Relaxed structures from a DFT study of the Si-terminated fluorite NiSi2(111) / 7 atomic planes of Ta-terminated rock-salt TaN(111) / Si-terminated fluorite NiSi2(111) junction

They can include metastable forms and reference structures, such as a clean host or a free molecule. Learned potentials proposed many of the starting structures, and made any amorphous part.

The stack (12 N, 24 Ni, 48 Si and 16 Ta atoms), relaxed in r2SCAN under constraints:
100
Lattice="6.4072 0 0 -3.2036 5.5488 0 0 0 48" pbc="T T F"
Si 2.136 0 6.5
Si -1.068 1.85 6.5
Si 2.136 3.699 6.5
Ni 0 0 7.338
Ni 3.204 1.85 7.338
Ni 0 3.699 7.338
Si 4.271 0 8.176
Si 1.068 1.85 8.176
Si -2.136 3.699 8.176
Si 0 0 9.683
Si 3.204 1.85 9.683
Si 0 3.699 9.683
Ni 4.271 0 10.521
Ni 1.068 1.85 10.521
Ni -2.136 3.699 10.521
Si 2.136 0 11.358
Si -1.068 1.85 11.358
Si 2.136 3.699 11.358
Si 4.27 0.006 12.87
Si 1.067 1.856 12.873
Si 4.272 3.695 12.853
Ni -1.069 1.859 13.697
Ni 2.149 3.711 13.676
Ni -1.081 5.537 13.661
Si 3.183 1.834 14.52
Si 0.016 3.71 14.539
Si -0.001 0.013 14.56
Si -1.1 5.514 16.04
Si 5.329 1.864 16.067
Si 2.161 3.709 16.05
Ni 3.141 1.789 16.774
Ni 0.056 3.712 16.81
Ni -0.024 0.049 16.874
Si 4.251 3.625 17.548
Si 4.261 0.067 17.734
Si 1.042 1.903 17.782
Ta 2.824 1.281 19.656
Ta 0.953 3.888 19.707
Ta -0.503 1.018 19.819
Ta -2.127 3.935 20.01
N 1.286 0.285 20.915
N -0.421 2.889 20.946
N 2.495 2.942 21.029
N 4.128 0.135 21.061
Ta 4.248 2.124 22.093
Ta 2.657 4.863 22.059
Ta 0.989 1.853 22.317
Ta -0.6 4.69 22.333
N 2.754 1.107 23.411
N 1.161 3.864 23.374
N 5.594 1.025 23.483
N 3.983 3.817 23.521
Ta 0.952 0.278 24.577
Ta -0.663 2.991 24.561
Ta 4.1 0.009 24.801
Ta 2.487 2.818 24.836
N 4.219 1.997 25.833
N 2.649 4.739 25.865
N -0.841 4.791 25.949
N 0.654 1.847 25.979
Ta 0.866 3.745 26.884
Ta 2.443 1.113 27.076
Ta 5.523 0.851 27.238
Ta 4.192 3.793 27.188
Si 0.896 0.228 29.112
Si 4.084 2.065 29.16
Si 0.889 4.056 29.347
Ni 1.962 2.083 30.02
Ni 5.204 0.342 30.12
Ni -1.322 3.969 30.085
Si 3.016 0.268 30.828
Si 2.98 3.971 30.845
Si -0.166 2.166 30.854
Si 1.938 2.118 32.334
Si 5.162 0.297 32.375
Si -1.282 3.97 32.356
Ni 3.007 0.272 33.198
Ni -0.185 2.143 33.233
Ni 2.992 3.969 33.219
Si 0.871 0.275 34.022
Si 4.075 2.125 34.025
Si 0.87 3.985 34.042
Si 3.006 0.281 35.536
Si -0.198 2.13 35.536
Si 3.006 3.98 35.536
Ni 0.87 0.281 36.374
Ni 4.074 2.13 36.374
Ni 0.87 3.98 36.374
Si 5.142 0.281 37.212
Si 1.938 2.13 37.212
Si -1.266 3.98 37.212
Si 0.87 0.281 38.719
Si 4.074 2.13 38.719
Si 0.87 3.98 38.719
Ni 5.142 0.281 39.557
Ni 1.938 2.13 39.557
Ni -1.266 3.98 39.557
Si 3.006 0.281 40.395
Si -0.198 2.13 40.395
Si 3.006 3.98 40.395

The stack (12 N, 24 Ni, 48 Si and 16 Ta atoms), relaxed in r2SCAN under constraints:
100
Lattice="6.4072 0 0 -3.2036 5.5488 0 0 0 48" pbc="T T F"
Si 2.136 0 6.5
Si -1.068 1.85 6.5
Si 2.136 3.699 6.5
Ni 0 0 7.338
Ni 3.204 1.85 7.338
Ni 0 3.699 7.338
Si 4.271 0 8.176
Si 1.068 1.85 8.176
Si -2.136 3.699 8.176
Si 0 0 9.683
Si 3.204 1.85 9.683
Si 0 3.699 9.683
Ni 4.271 0 10.521
Ni 1.068 1.85 10.521
Ni -2.136 3.699 10.521
Si 2.136 0 11.358
Si -1.068 1.85 11.358
Si 2.136 3.699 11.358
Si 1.071 1.855 12.852
Si 4.268 3.697 12.87
Si 1.064 5.547 12.873
Ni 2.119 0.009 13.671
Ni -1.05 1.845 13.665
Ni 2.13 3.695 13.698
Si 3.228 1.84 14.521
Si -0.016 3.713 14.533
Si 3.197 5.543 14.56
Si 2.112 0.022 16.046
Si -1.026 1.839 16.044
Si 2.13 3.685 16.067
Ni 3.281 1.827 16.779
Ni -0.043 3.75 16.8
Ni 3.174 5.504 16.879
Si 1.118 1.886 17.539
Si 4.228 3.657 17.735
Si 1.042 5.495 17.778
Ta 3.931 1.792 19.651
Ta -0.589 4.41 19.701
Ta 2.607 4.557 19.828
Ta 0.918 1.706 20.003
N 5.567 0.96 20.876
N 2.637 0.664 21.014
N 0.928 3.697 20.972
N 4.285 3.478 21.058
Ta 2.506 2.616 22.062
Ta -2.309 5.374 22.061
Ta -0.524 2.613 22.346
Ta 1.138 5.511 22.277
N 4.064 1.834 23.394
N -0.649 4.565 23.401
N 1.18 1.518 23.49
N 2.689 4.336 23.482
Ta 5.768 0.739 24.537
Ta 0.903 3.39 24.606
Ta 2.738 0.736 24.822
Ta 4.35 3.527 24.822
N -2.244 5.424 25.825
N 2.607 2.688 25.87
N 1.112 5.204 25.912
N -0.322 2.392 26.008
Ta 4.326 1.646 26.881
Ta -0.567 4.344 27.056
Ta 1.313 1.561 27.233
Ta 2.629 4.491 27.182
Si 0.998 3.406 29.105
Si -2.188 5.245 29.148
Si 4.124 1.467 29.344
Ni -1.135 3.398 30.004
Ni 1.962 1.526 30.104
Ni 2.082 5.152 30.083
Si -0.139 1.514 30.839
Si 3.131 3.331 30.837
Si -0.091 5.217 30.815
Si -1.157 3.359 32.322
Si 2.056 5.189 32.349
Si 2.016 1.513 32.362
Ni -0.113 1.508 33.217
Ni 3.124 3.344 33.211
Ni -0.09 5.207 33.184
Si 4.173 1.498 34.03
Si 0.976 3.356 34.01
Si -2.228 5.205 34.013
Si -0.094 1.504 35.524
Si 3.109 3.354 35.524
Si -0.094 5.203 35.524
Ni 4.177 1.504 36.362
Ni 0.974 3.354 36.362
Ni -2.23 5.203 36.362
Si 2.042 1.504 37.199
Si -1.162 3.354 37.199
Si 2.042 5.203 37.199
Si 4.177 1.504 38.707
Si 0.974 3.354 38.707
Si -2.23 5.203 38.707
Ni 2.042 1.504 39.544
Ni -1.162 3.354 39.544
Ni 2.042 5.203 39.544
Si -0.094 1.504 40.382
Si 3.109 3.354 40.382
Si -0.094 5.203 40.382

The stack (12 N, 24 Ni, 48 Si and 16 Ta atoms), relaxed in r2SCAN under constraints:
100
Lattice="6.4072 0 0 -3.2036 5.5488 0 0 0 48" pbc="T T F"
Si 2.136 0 6.5
Si -1.068 1.85 6.5
Si 2.136 3.699 6.5
Ni 0 0 7.338
Ni 3.204 1.85 7.338
Ni 0 3.699 7.338
Si 4.271 0 8.176
Si 1.068 1.85 8.176
Si -2.136 3.699 8.176
Si 0 0 9.683
Si 3.204 1.85 9.683
Si 0 3.699 9.683
Ni 4.271 0 10.521
Ni 1.068 1.85 10.521
Ni -2.136 3.699 10.521
Si 2.136 0 11.358
Si -1.068 1.85 11.358
Si 2.136 3.699 11.358
Si 4.272 0 12.873
Si 1.074 1.855 12.851
Si -2.135 3.699 12.871
Ni 2.125 0.011 13.674
Ni -1.047 1.849 13.67
Ni 2.132 3.694 13.694
Si 3.23 1.844 14.526
Si -0.011 3.715 14.538
Si 3.199 5.54 14.554
Si 2.118 0.024 16.048
Si -1.023 1.843 16.048
Si 2.131 3.68 16.064
Ni 3.284 1.834 16.789
Ni -0.034 3.754 16.809
Ni 3.175 5.499 16.86
Si 1.108 1.869 17.542
Si 4.242 3.672 17.739
Si 1.055 5.51 17.777
Ta 3.965 1.817 19.665
Ta -0.557 4.457 19.704
Ta 2.669 4.598 19.807
Ta 0.978 1.767 20.026
N 5.62 1 20.851
N 2.66 0.68 20.998
N 0.969 3.703 20.959
N 4.318 3.5 21.078
Ta 2.552 2.638 22.093
Ta -2.286 5.405 22.055
Ta 1.152 5.491 22.172
Ta -0.493 2.614 22.371
N 4.117 1.731 23.427
N -0.618 4.574 23.383
N 1.237 1.556 23.492
N 2.693 4.424 23.474
Ta 5.88 0.901 24.606
Ta 0.986 3.47 24.58
Ta 4.363 3.462 24.802
Ta 2.686 0.685 24.86
N 2.641 2.64 25.839
N -2.286 5.331 25.864
N 1.215 5.391 25.867
N -0.275 2.458 26.041
Ta -0.466 4.427 26.884
Ta 4.364 1.745 27.08
Ta 1.285 1.479 27.213
Ta 2.597 4.415 27.185
Si -0.423 0.772 29.114
Si 2.796 2.624 29.15
Si -0.355 4.534 29.359
Ni -1.478 2.599 30.023
Ni 1.706 0.853 30.096
Ni 1.827 4.495 30.1
Si 3.88 0.785 30.829
Si 0.664 2.674 30.84
Si -2.48 4.492 30.848
Si -1.455 2.639 32.335
Si 1.738 0.812 32.362
Si 1.776 4.495 32.363
Ni 3.886 0.793 33.2
Ni 0.674 2.661 33.217
Ni -2.501 4.491 33.224
Si -0.382 0.797 34.019
Si 2.82 2.646 34.023
Si -0.378 4.502 34.04
Si 3.889 0.796 35.534
Si 0.685 2.646 35.534
Si -2.518 4.495 35.534
Ni -0.383 0.796 36.372
Ni 2.821 2.646 36.372
Ni -0.383 4.495 36.372
Si 1.753 0.796 37.21
Si -1.45 2.646 37.21
Si 1.753 4.495 37.21
Si -0.383 0.796 38.717
Si 2.821 2.646 38.717
Si -0.383 4.495 38.717
Ni 1.753 0.796 39.555
Ni -1.45 2.646 39.555
Ni 1.753 4.495 39.555
Si 3.889 0.796 40.392
Si 0.685 2.646 40.392
Si -2.518 4.495 40.392

One of the parted halves (12 N, 12 Ni, 24 Si and 16 Ta atoms), relaxed in r2SCAN with the first 18 atoms held:
64
Lattice="6.4072 0 0 -3.2036 5.5488 0 0 0 48" pbc="T T F"
Si 2.136 0 6.5
Si -1.068 1.85 6.5
Si 2.136 3.699 6.5
Ni 0 0 7.338
Ni 3.204 1.85 7.338
Ni 0 3.699 7.338
Si 4.271 0 8.176
Si 1.068 1.85 8.176
Si -2.136 3.699 8.176
Si 0 0 9.683
Si 3.204 1.85 9.683
Si 0 3.699 9.683
Ni 4.271 0 10.521
Ni 1.068 1.85 10.521
Ni -2.136 3.699 10.521
Si 2.136 0 11.358
Si -1.068 1.85 11.358
Si 2.136 3.699 11.358
Si 4.271 0.004 12.87
Si 1.069 1.854 12.873
Si -2.13 3.695 12.852
Ni -1.068 1.856 13.696
Ni 2.155 3.708 13.668
Ni -1.08 5.538 13.673
Si 3.189 1.838 14.526
Si 0.024 3.706 14.526
Si -0.003 0.01 14.56
Si 2.176 3.708 16.042
Si -1.073 1.863 16.065
Si -1.089 5.523 16.05
Ni 3.157 1.798 16.79
Ni 0.075 3.707 16.787
Ni -0.026 0.05 16.878
Si -2.107 3.658 17.532
Si 4.248 0.034 17.741
Si 1.03 1.889 17.774
Ta 2.758 1.199 19.66
Ta 0.853 3.796 19.708
Ta 5.818 0.948 19.822
Ta 4.187 3.792 20.003
N 1.198 0.204 20.821
N 4.082 0.032 21.04
N -0.539 2.839 21.014
N 2.393 2.894 21.006
Ta 4.156 1.975 22.056
Ta 2.605 4.774 22.062
Ta 0.966 1.769 22.246
Ta -0.767 4.753 22.297
N 2.707 1.107 23.412
N 0.956 3.786 23.39
N 5.608 0.99 23.464
N 4.034 3.665 23.482
Ta 0.985 0.078 24.472
Ta -0.633 2.871 24.809
Ta 0.83 5.545 24.837
Ta 2.394 2.847 24.85
N 2.632 4.781 25.826
N 0.799 1.67 25.928
N 4.141 1.952 25.871
N -0.961 4.693 25.955
Ta 2.471 0.971 27.003
Ta 0.83 3.721 26.954
Ta 5.58 0.948 27.098
Ta 3.991 3.687 27.114

One of the parted halves (12 Ni and 24 Si atoms), relaxed in r2SCAN with the first 18 atoms held:
36
Lattice="6.4072 0 0 -3.2036 5.5488 0 0 0 48" pbc="T T F"
Si 3.006 0.281 35.536
Si -0.198 2.13 35.536
Si 3.006 3.98 35.536
Ni 0.87 0.281 36.374
Ni 4.074 2.13 36.374
Ni 0.87 3.98 36.374
Si 5.142 0.281 37.212
Si 1.938 2.13 37.212
Si -1.266 3.98 37.212
Si 0.87 0.281 38.719
Si 4.074 2.13 38.719
Si 0.87 3.98 38.719
Ni 5.142 0.281 39.557
Ni 1.938 2.13 39.557
Ni -1.266 3.98 39.557
Si 3.006 0.281 40.395
Si -0.198 2.13 40.395
Si 3.006 3.98 40.395
Si 0.863 0.278 29.337
Si 4.067 2.127 29.336
Si 0.863 3.977 29.336
Ni 5.134 0.28 30.086
Ni 1.93 2.129 30.086
Ni -1.273 3.979 30.086
Si 2.998 0.28 30.837
Si -0.206 2.13 30.837
Si 2.998 3.979 30.837
Si 5.136 0.278 32.372
Si 1.932 2.128 32.372
Si -1.271 3.977 32.372
Ni 3.001 0.278 33.21
Ni -0.202 2.128 33.21
Ni 3.001 3.978 33.209
Si 0.866 0.279 34.036
Si 4.07 2.129 34.036
Si 0.866 3.978 34.036
